Relaxed point defects in GaAlSb2 (P-4m2)

Each is one defect in a periodic cell, named by the atoms that it adds and removes. Nearby atoms may have rearranged, and its site needn't be the most stable one. Unless it was free, the lattice is the bulk crystal's, which may come from another functional.

One interstitial Mg atom (Al24Ga24MgSb48, charge +2), relaxed in r2SCAN+rVV10:
97
Lattice="8.6755 0 -12.2572 4.3378 13.0133 -6.1286 8.6755 4.3378 12.2572" pbc="T T T"
Sb 10.845 8.673 -13.788
Sb 10.826 13.012 -13.775
Sb 15.181 13.011 -13.792
Ga 12.981 13.009 -12.263
Ga 12.985 8.666 -12.243
Sb 8.676 2.191 -10.736
Sb 8.677 6.517 -10.737
Sb 13.017 6.505 -10.725
Sb 8.677 10.843 -10.742
Sb 13.03 10.846 -10.743
Sb 17.342 15.178 -10.741
Al 10.842 6.529 -9.207
Al 10.849 10.815 -9.224
Al 15.189 10.837 -9.191
Al 15.184 15.174 -9.189
Al 10.847 2.301 -9.1
Sb 6.504 4.334 -7.657
Sb 6.504 8.654 -7.67
Sb 15.187 8.67 -7.657
Sb 6.504 13.008 -7.698
Sb 10.939 13.007 -7.709
Sb 15.195 13.008 -7.653
Sb 10.845 4.429 -7.577
Sb 10.851 8.682 -7.648
Ga 8.662 8.644 -6.163
Ga 8.799 13.01 -6.232
Ga 8.642 4.343 -6.11
Ga 13.052 4.345 -6.104
Ga 13.025 8.675 -6.138
Ga 13.057 13.012 -6.103
Ga 17.354 13.005 -6.125
Mg 6.514 13.009 -4.653
Sb 4.336 2.172 -4.617
Sb 8.687 2.168 -4.612
Sb 4.336 6.502 -4.608
Sb 8.675 6.515 -4.596
Sb 13.015 6.524 -4.601
Sb 4.341 10.826 -4.605
Sb 8.68 10.825 -4.612
Sb 13.015 10.837 -4.607
Sb 17.347 10.842 -4.611
Sb 13.018 15.191 -4.605
Sb 17.353 15.177 -4.607
Al 6.506 2.183 -3.093
Al 6.501 6.471 -3.077
Al 10.849 6.502 -3.064
Al 15.192 6.535 -3.082
Al 15.186 10.838 -3.066
Al 19.513 10.852 -3.083
Al 10.864 15.164 -3.051
Al 15.187 15.175 -3.06
Al 6.512 10.703 -2.973
Al 10.865 10.846 -3.049
Al 19.503 15.189 -3.047
Sb 15.092 4.332 -1.583
Sb 2.165 4.349 -1.54
Sb 6.512 4.322 -1.518
Sb 10.834 4.335 -1.528
Sb 10.844 8.671 -1.526
Sb 15.183 8.678 -1.515
Sb 10.864 13.008 -1.518
Sb 15.182 13.007 -1.53
Sb 6.516 8.579 -1.45
Ga 17.225 4.337 -0.092
Ga 8.679 4.338 0.002
Ga 12.975 4.337 0.023
Ga 4.324 4.367 -0.034
Ga 8.714 8.668 0.036
Ga 13.013 8.682 -0.004
Ga 17.362 8.707 -0.025
Ga 8.708 13.01 -0.007
Ga 13.032 13.008 0.002
Ga 17.347 13.011 -0.016
Sb 4.339 2.191 1.517
Sb 8.691 6.498 1.535
Sb 13.019 6.519 1.518
Sb 13.011 10.848 1.52
Sb 8.677 10.858 1.525
Sb 13.014 15.188 1.509
Al 15.179 10.823 3.045
Al 10.848 15.14 3.04
Al 15.182 15.137 3.039
Al 6.517 6.503 3.061
Al 10.859 6.5 3.069
Al 15.167 6.493 3.078
Al 10.851 10.843 3.064
Sb 6.508 4.334 4.594
Sb 10.847 4.334 4.6
Sb 10.841 8.675 4.598
Sb 10.845 13.007 4.616
Ga 8.681 4.334 6.112
Ga 12.996 4.333 6.13
Ga 8.68 8.675 6.12
Ga 13.004 8.673 6.113
Ga 13.027 12.979 6.104
Sb 8.676 6.505 7.636
Al 10.842 6.537 9.166

One interstitial Mg atom (Al24Ga24MgSb48), loosely relaxed in r2SCAN+rVV10:
97
Lattice="8.6755 0 -12.2572 4.3378 13.0133 -6.1286 8.6755 4.3378 12.2572" pbc="T T T"
Al 10.854 10.857 -15.316
Sb 10.852 8.673 -13.795
Sb 10.848 13.014 -13.771
Sb 15.184 13.006 -13.811
Ga 12.996 8.641 -12.251
Ga 13.011 13.003 -12.254
Sb 8.694 2.178 -10.748
Sb 8.687 6.519 -10.736
Sb 13.017 6.501 -10.713
Sb 8.691 10.848 -10.737
Sb 13.041 10.819 -10.745
Sb 17.347 15.18 -10.741
Al 6.514 2.149 -9.194
Al 10.851 6.53 -9.202
Al 6.524 10.819 -9.201
Al 10.877 10.818 -9.241
Al 15.195 10.833 -9.186
Al 15.19 15.184 -9.187
Al 10.86 2.279 -9.137
Sb 11.038 13.027 -7.761
Sb 6.514 4.332 -7.664
Sb 6.523 8.66 -7.667
Sb 10.856 8.697 -7.654
Sb 6.523 13.015 -7.666
Sb 15.233 13.014 -7.655
Sb 10.863 4.412 -7.603
Sb 15.19 8.673 -7.643
Ga 8.893 12.995 -6.285
Ga 4.365 8.656 -6.154
Ga 13.05 4.35 -6.101
Ga 8.669 4.352 -6.129
Ga 8.678 8.652 -6.148
Ga 13.018 8.676 -6.14
Ga 13.104 13.012 -6.113
Ga 17.386 13.003 -6.14
Mg 6.565 13.008 -4.707
Sb 4.356 2.169 -4.612
Sb 8.705 2.191 -4.622
Sb 4.342 6.504 -4.613
Sb 8.673 6.516 -4.59
Sb 13.006 6.534 -4.597
Sb 4.361 10.838 -4.619
Sb 8.681 10.833 -4.607
Sb 13.012 10.846 -4.605
Sb 17.349 10.843 -4.612
Sb 13.028 15.189 -4.602
Sb 17.366 15.176 -4.607
Al 2.186 2.189 -3.074
Al 6.543 2.205 -3.115
Al 6.503 6.48 -3.076
Al 10.841 6.508 -3.056
Al 15.178 6.538 -3.092
Al 15.184 10.843 -3.072
Al 15.198 15.177 -3.064
Al 6.517 10.705 -3
Al 10.856 10.856 -3.043
Al 10.865 15.167 -3.048
Sb 15.036 4.341 -1.611
Sb 2.168 4.35 -1.531
Sb 6.502 4.334 -1.524
Sb 10.809 4.341 -1.52
Sb 6.519 8.592 -1.453
Sb 10.84 8.679 -1.515
Sb 15.184 8.684 -1.522
Sb 10.86 13.017 -1.501
Sb 15.185 13.011 -1.527
Ga 17.198 4.329 -0.139
Ga 4.327 4.345 -0.016
Ga 8.657 4.339 0.001
Ga 12.955 4.329 0.006
Ga 8.702 8.656 0.038
Ga 13.016 8.674 -0.007
Ga 17.361 8.696 -0.019
Ga 8.684 13.005 -0.006
Ga 13.033 13.011 0.007
Ga 17.357 13.013 -0.017
Ga 17.353 17.344 -0.007
Sb 4.353 2.174 1.517
Sb 8.686 6.495 1.548
Sb 13.024 6.51 1.52
Sb 8.683 10.847 1.532
Sb 13.016 10.845 1.521
Sb 13.026 15.191 1.528
Al 15.187 10.828 3.045
Al 10.841 15.149 3.029
Al 6.514 6.506 3.074
Al 10.862 6.497 3.064
Al 10.855 10.84 3.059
Sb 6.519 4.336 4.61
Sb 10.858 4.338 4.6
Sb 10.848 8.675 4.598
Sb 10.867 13.013 4.602
Ga 8.693 4.331 6.119
Ga 8.687 8.665 6.125
Ga 13.018 8.668 6.108
Sb 8.686 6.499 7.655
Al 10.841 10.843 9.172

One interstitial Mg atom (Al24Ga24MgSb48, charge +1, atomic moments summing to 0.5 μB), relaxed in r2SCAN+rVV10:
97
Lattice="8.6755 0 -12.2572 4.3378 13.0133 -6.1286 8.6755 4.3378 12.2572" pbc="T T T"
Al 10.842 10.857 -15.314
Sb 10.849 8.676 -13.796
Sb 10.836 13.016 -13.775
Sb 15.183 13.011 -13.796
Ga 12.992 8.659 -12.252
Ga 12.994 13.01 -12.255
Sb 8.683 2.19 -10.748
Sb 8.684 6.522 -10.741
Sb 13.018 6.507 -10.726
Sb 8.682 10.848 -10.743
Sb 13.036 10.836 -10.746
Sb 17.35 15.184 -10.748
Al 6.503 2.155 -9.189
Al 10.848 6.53 -9.209
Al 10.863 10.82 -9.236
Al 15.197 10.837 -9.196
Al 15.19 15.181 -9.198
Al 10.849 2.284 -9.122
Sb 6.508 4.336 -7.664
Sb 6.516 8.66 -7.672
Sb 10.857 8.691 -7.658
Sb 15.196 8.673 -7.656
Sb 6.513 13.014 -7.68
Sb 10.988 13.019 -7.738
Sb 15.217 13.014 -7.663
Sb 10.855 4.419 -7.595
Ga 8.846 13.012 -6.254
Ga 4.36 8.651 -6.16
Ga 8.675 8.651 -6.162
Ga 8.654 4.349 -6.125
Ga 13.055 4.35 -6.113
Ga 13.027 8.679 -6.148
Ga 13.082 13.012 -6.116
Ga 17.373 13.008 -6.141
Mg 6.534 13.011 -4.689
Sb 4.343 2.172 -4.617
Sb 8.693 2.184 -4.619
Sb 4.342 6.507 -4.614
Sb 8.674 6.517 -4.6
Sb 13.014 6.531 -4.611
Sb 4.352 10.834 -4.615
Sb 8.682 10.834 -4.618
Sb 13.019 10.843 -4.612
Sb 17.352 10.847 -4.617
Sb 13.026 15.19 -4.61
Sb 17.362 15.181 -4.614
Al 6.521 2.196 -3.106
Al 6.504 6.482 -3.079
Al 10.849 6.508 -3.071
Al 15.184 6.54 -3.096
Al 15.189 10.845 -3.076
Al 10.864 10.856 -3.055
Al 10.866 15.165 -3.059
Al 15.195 15.18 -3.07
Al 6.516 10.714 -2.989
Sb 15.059 4.341 -1.605
Sb 6.513 4.332 -1.526
Sb 10.825 4.34 -1.536
Sb 2.168 4.351 -1.539
Sb 6.521 8.591 -1.453
Sb 10.851 8.677 -1.532
Sb 15.186 8.684 -1.529
Sb 10.869 13.015 -1.513
Sb 15.189 13.014 -1.536
Ga 17.204 4.335 -0.115
Ga 8.676 4.339 -0.006
Ga 12.962 4.337 0.008
Ga 4.33 4.362 -0.032
Ga 8.718 8.663 0.029
Ga 13.02 8.681 -0.013
Ga 17.361 8.706 -0.028
Ga 8.702 13.009 -0.008
Ga 13.041 13.011 0.001
Ga 17.354 13.015 -0.021
Sb 4.343 2.188 1.512
Sb 8.692 6.498 1.534
Sb 13.024 6.518 1.514
Sb 13.017 10.847 1.516
Sb 8.686 10.852 1.523
Sb 13.023 15.194 1.513
Al 15.186 10.829 3.042
Al 10.846 15.151 3.029
Al 15.19 15.151 3.046
Al 6.518 6.507 3.059
Al 10.862 6.502 3.06
Al 10.856 10.842 3.057
Sb 6.518 4.337 4.591
Sb 10.854 4.339 4.593
Sb 10.848 8.676 4.594
Sb 10.858 13.013 4.599
Ga 8.689 4.336 6.109
Ga 13.003 4.333 6.123
Ga 8.689 8.675 6.118
Ga 13.012 8.673 6.109
Sb 8.683 6.505 7.64
Al 10.851 6.533 9.174
Al 10.843 10.85 9.17
